Relaxed structures: Hg0.625Zn0.375S0.6875Se0.3125/Hg0.4375Zn0.5625Se on InP(001)

Each layer is strained to the substrate's lattice, and an alloy is one quasirandom cell.

Bulk Hg0.625Zn0.375S0.6875Se0.3125, strained in its (001) plane (10 Hg, 11 S, 5 Se and 6 Zn atoms), relaxed in r2SCAN+rVV10:
32
Lattice="8.3226 0 0 0 8.3226 0 0 0 11.2732" pbc="T T T"
Hg 4.153 8.253 0.642
Zn 4.162 4.128 0.692
Zn 0.008 4.187 0.67
Zn 8.318 8.287 0.679
S 2.08 4.157 1.839
S 6.249 4.158 1.829
S 1.937 0.017 1.986
S 6.377 0.016 1.97
Hg 6.247 6.202 3.343
Hg 2.036 2.148 3.441
Hg 6.279 2.138 3.408
Hg 2.074 6.195 3.372
S 4.171 6.218 4.816
S 4.169 2.1 4.886
S 8.302 2.256 5.012
Se 8.308 6.115 4.981
Hg 8.319 0.08 6.328
Hg 4.171 8.287 6.295
Zn 8.242 4.129 6.404
Hg 4.221 4.194 6.4
Se 1.943 4.27 7.786
S 6.384 4.276 7.812
Se 2.089 8.218 7.944
Se 6.238 8.223 7.959
Hg 2.037 2.139 9.338
Hg 6.301 2.189 9.303
Zn 6.386 6.146 9.25
Zn 1.946 6.197 9.305
Se 4.171 6.058 10.457
S 4.178 2.197 10.713
S 8.315 6.225 10.652
S 8.319 2.083 10.857

A superlattice of the two layers (25 Hg, 18 S, 30 Se and 23 Zn atoms), relaxed in r2SCAN:
96
Lattice="8.3226 0 0 0 8.3226 0 0 0 34.4479" pbc="T T T"
Zn 8.291 4.187 0.546
Zn 8.296 0.011 0.606
Zn 4.155 4.182 0.622
Hg 4.121 0.009 0.669
S 2.053 4.139 1.75
S 6.237 4.174 1.779
S 6.377 0.036 1.948
S 1.894 0.052 1.96
Hg 2.051 6.181 3.296
Hg 6.257 6.214 3.323
Hg 2.042 2.181 3.438
Hg 6.261 2.161 3.387
S 4.15 6.228 4.772
S 4.165 2.113 4.885
S 8.292 2.268 4.994
Se 8.316 6.126 4.96
Hg 0.001 0.095 6.325
Hg 4.167 8.276 6.29
Zn 8.243 4.139 6.391
Hg 4.221 4.227 6.398
Se 1.937 4.273 7.784
S 6.39 4.281 7.808
Se 2.085 8.221 7.954
Se 6.242 8.226 7.961
Hg 6.34 2.193 9.319
Zn 6.393 6.144 9.265
Zn 1.938 6.192 9.32
Hg 2.025 2.146 9.352
Se 4.176 6.033 10.45
S 4.189 2.223 10.698
S 8.319 6.213 10.69
S 0.009 2.087 10.917
Hg 4.179 8.263 11.834
Zn 4.171 4.128 12.001
Zn 0.025 4.19 12.024
Zn 0.014 8.275 12.022
S 2.124 4.169 13.198
S 6.231 4.156 13.177
S 6.347 8.321 13.25
S 2.008 8.306 13.254
Hg 2.131 2.092 14.733
Hg 6.223 2.101 14.731
Hg 2.218 6.229 14.744
Hg 6.159 6.221 14.679
S 0.012 2.08 16.173
Se 0.004 6.199 16.174
S 4.178 2.058 16.341
S 4.213 6.237 16.362
Zn 4.186 4.138 17.534
Zn 4.189 8.31 17.585
Hg 8.281 0.031 17.693
Hg 8.288 4.084 17.749
Se 2.254 4.234 19.044
Se 6.059 4.132 19.144
Se 2.224 8.219 19.07
Se 6.093 0.011 19.18
Zn 6.16 2.092 20.524
Zn 2.159 6.214 20.47
Zn 6.179 6.217 20.476
Hg 2.162 2.075 20.595
Se 0.003 6.109 21.73
Se 8.179 2.185 21.916
Se 4.169 6.224 21.922
Se 4.32 2.059 22.124
Zn 4.19 4.199 23.343
Zn 8.279 4.207 23.306
Zn 4.191 8.238 23.341
Hg 8.255 8.24 23.331
Se 2.078 4.171 24.604
Se 6.228 4.312 24.741
Se 2.197 8.316 24.718
Se 6.088 8.185 24.871
Hg 2.218 2.125 26.3
Hg 6.18 2.133 26.257
Hg 2.213 6.208 26.334
Zn 6.169 6.213 26.31
Se 8.211 6.256 27.626
Se 0.018 2.056 27.782
Se 4.321 6.221 27.947
Se 4.194 2.09 28.083
Hg 8.234 4.208 29.289
Zn 4.202 4.193 29.382
Zn 4.196 8.285 29.36
Hg 8.226 8.26 29.365
Se 2.154 4.316 30.722
Se 2.175 8.164 30.755
Se 6.14 4.181 30.905
Se 6.101 8.318 30.939
Hg 2.045 2.089 32.15
Zn 6.213 2.105 32.247
Zn 2.073 6.221 32.249
Zn 6.212 6.236 32.287
Se 4.131 6.15 33.617
Se 8.316 6.268 33.625
Se 8.202 2.083 33.686
Se 4.237 2.202 33.661
